Relaxed surfaces of Zr5Pd6Sn9 (R3m)

Miller indices refer to the conventional cell with roughly a = 4.5 Å, c = 78.2 Å. A slab's termination, or an adsorbate's site, needn't be the most stable one. Unless it was free, the lattice is the bulk crystal's, which may come from another functional.

A (0001) slab (6 Pd, 9 Sn and 5 Zr atoms), relaxed in r2SCAN with the first 12 atoms held:
20
Lattice="4.494 0 0 -2.247 3.892 0 0 0 38.4363" pbc="T T F"
Sn 2.247 1.297 12.437
Zr 0 2.595 14.27
Pd 2.247 1.297 15.186
Sn 0 0 16.109
Zr 2.247 1.297 17.941
Pd 0 0 18.86
Sn 0 2.595 19.777
Zr 0 0 21.614
Pd 0 2.595 22.53
Sn 2.247 1.297 23.452
Zr 0 2.595 25.273
Pd 2.247 1.297 26.201
Sn 0 0 7.387
Sn 0 2.595 8.784
Zr 0 0 10.6
Pd 0 2.595 11.525
Sn 0 0 27.023
Sn 2.247 1.297 29.04
Pd 0 0 29.812
Sn 0 2.595 30.899

A (0001) slab (6 Pd, 9 Sn and 5 Zr atoms), relaxed in r2SCAN with the first 10 atoms held:
20
Lattice="4.494 0 0 -2.247 3.892 0 0 0 38.4363" pbc="T T F"
Sn 0 2.595 6.259
Pd 0 0 7.338
Sn 2.247 1.297 8.128
Sn 0 0 10.115
Pd 2.247 1.297 10.985
Zr 0 2.595 11.914
Sn 2.247 1.297 13.734
Pd 0 2.595 14.656
Zr 0 0 15.573
Sn 0 2.595 17.409
Pd 0 0 18.323
Zr 2.247 1.297 19.246
Sn 0 0 21.08
Pd 2.247 1.297 21.996
Zr 0 2.595 22.912
Sn 2.247 1.297 24.754
Pd 0 2.595 25.66
Zr 0 0 26.586
Sn 0 2.595 28.401
Sn 0 0 29.797

A (0001) slab with CO added as an adsorbate (1 C, 1 O, 18 Pd, 27 Sn and 15 Zr atoms), relaxed in r2SCAN with the first 30 atoms held:
62
Lattice="0 7.7839 0 -6.7411 3.892 0 0 0 38.4363" pbc="T T F"
Sn 0 0 6.139
Sn -2.247 3.892 6.139
Sn -4.494 7.784 6.139
Sn -4.494 2.595 7.535
Sn 0 2.595 7.535
Sn -2.247 6.487 7.535
Zr 0 0 9.351
Zr -2.247 3.892 9.351
Zr -4.494 7.784 9.351
Pd -4.494 2.595 10.276
Pd 0 2.595 10.276
Pd -2.247 6.487 10.276
Sn -2.247 1.297 11.187
Sn -4.494 5.189 11.187
Sn 0 5.189 11.187
Zr -4.494 2.595 13.02
Zr 0 2.595 13.02
Zr -2.247 6.487 13.02
Pd -2.247 1.297 13.936
Pd -4.494 5.189 13.936
Pd 0 5.189 13.936
Sn 0 0 14.859
Sn -2.247 3.892 14.859
Sn -4.494 7.784 14.859
Zr -2.247 1.297 16.691
Zr -4.494 5.189 16.691
Zr 0 5.189 16.691
Pd 0 0 17.61
Pd -2.247 3.892 17.61
Pd -4.494 7.784 17.61
Sn -4.494 2.594 18.525
Sn 0 2.595 18.525
Sn -2.248 6.486 18.525
Zr -2.248 3.891 20.363
Zr -4.495 7.783 20.363
Zr -0.001 7.783 20.361
Pd -0.002 2.598 21.283
Pd -2.252 6.484 21.283
Pd -4.493 10.376 21.283
Sn -4.499 5.186 22.207
Sn -0.002 5.193 22.207
Sn -2.245 9.078 22.207
Zr -0.003 2.589 24.017
Zr -2.246 6.488 24.017
Zr -4.5 10.38 24.017
Pd -4.512 5.179 24.964
Pd -0.003 5.206 24.964
Pd -2.234 9.071 24.964
Sn -2.25 3.891 25.74
Sn -4.497 7.783 25.74
Sn -0.003 7.782 25.862
Sn -4.561 5.147 27.775
Sn -0.005 5.257 27.775
Sn -2.188 9.039 27.775
Pd -2.251 3.885 28.486
Pd -4.499 7.778 28.486
Pd -0.004 7.778 28.857
Sn -0.005 2.811 29.672
Sn -2.445 6.369 29.672
Sn -4.306 10.261 29.672
C -0.005 7.777 30.808
O -0.005 7.776 31.957

A (0001) slab with CO added as an adsorbate (1 C, 1 O, 18 Pd, 27 Sn and 15 Zr atoms), relaxed in r2SCAN with the first 30 atoms held:
62
Lattice="0 7.7839 0 -6.7411 3.892 0 0 0 38.4363" pbc="T T F"
Sn 0 0 6.139
Sn -2.247 3.892 6.139
Sn -4.494 7.784 6.139
Sn -4.494 2.595 7.535
Sn 0 2.595 7.535
Sn -2.247 6.487 7.535
Zr 0 0 9.351
Zr -2.247 3.892 9.351
Zr -4.494 7.784 9.351
Pd -4.494 2.595 10.276
Pd 0 2.595 10.276
Pd -2.247 6.487 10.276
Sn -2.247 1.297 11.187
Sn -4.494 5.189 11.187
Sn 0 5.189 11.187
Zr -4.494 2.595 13.02
Zr 0 2.595 13.02
Zr -2.247 6.487 13.02
Pd -2.247 1.297 13.936
Pd -4.494 5.189 13.936
Pd 0 5.189 13.936
Sn 0 0 14.859
Sn -2.247 3.892 14.859
Sn -4.494 7.784 14.859
Zr -2.247 1.297 16.691
Zr -4.494 5.189 16.691
Zr 0 5.189 16.691
Pd 0 0 17.61
Pd -2.247 3.892 17.61
Pd -4.494 7.784 17.61
Sn -4.494 2.595 18.524
Sn 0 2.595 18.524
Sn -2.247 6.487 18.524
Zr 0 0 20.361
Zr -2.247 3.892 20.361
Zr -4.494 7.784 20.361
Pd -4.494 2.595 21.28
Pd -6.74 6.486 21.28
Pd -2.247 6.486 21.28
Sn -2.247 1.297 22.204
Sn -4.494 5.189 22.207
Sn 0 5.189 22.204
Zr -4.494 2.595 24.014
Zr -6.739 6.486 24.014
Zr -2.248 6.486 24.014
Pd -2.246 1.297 24.959
Pd -4.494 5.189 24.969
Pd 0 5.189 24.959
Sn -2.245 3.891 25.783
Sn -4.493 7.785 25.783
Sn -0.001 7.783 25.783
Sn -2.245 1.297 27.777
Sn -4.494 5.189 27.789
Sn -6.74 9.08 27.777
Pd -6.74 3.891 28.577
Pd -2.246 3.891 28.575
Pd -4.492 7.784 28.577
Sn -4.493 2.605 29.624
Sn -6.73 6.48 29.627
Sn -2.255 6.48 29.624
C -4.515 5.201 31.787
O -4.537 5.214 32.919
